Relaxed crystal structures

ScHI (R-3m), relaxed in vdW-DF3-opt2:
{"group": "R-3m", "cell": {"a": 3.726, "c": 29.543}, "sites": [["Sc", "6c", 0, 0, 0.1261], ["H", "6c", 0, 0, 0.1939], ["I", "6c", 0, 0, 0.3928]]}

CsRbO (R-3m), relaxed in vdW-DF3-opt2:
{"group": "R-3m", "cell": {"a": 4.244, "c": 34.204}, "sites": [["Rb", "6c", 0, 0, 0.1292], ["Cs", "6c", 0, 0, 0.3833], ["O", "6c", 0, 0, 0.24]]}

RbNaO (R-3m), relaxed in vdW-DF3-opt2:
{"group": "R-3m", "cell": {"a": 4.013, "c": 27.16}, "sites": [["Na", "6c", 0, 0, 0.1382], ["Rb", "6c", 0, 0, 0.3915], ["O", "6c", 0, 0, 0.225]]}

RbKO (R-3m), relaxed in r2SCAN+rVV10:
{"group": "R-3m", "cell": {"a": 4.317, "c": 27.627}, "sites": [["K", "6c", 0, 0, 0.2003], ["Rb", "6c", 0, 0, 0.3867], ["O", "6c", 0, 0, 0.0981]]}

CsRbO (R-3m), relaxed in r2SCAN+rVV10:
{"group": "R-3m", "cell": {"a": 4.365, "c": 31.644}, "sites": [["Rb", "6c", 0, 0, 0.131], ["Cs", "6c", 0, 0, 0.3839], ["O", "6c", 0, 0, 0.238]]}
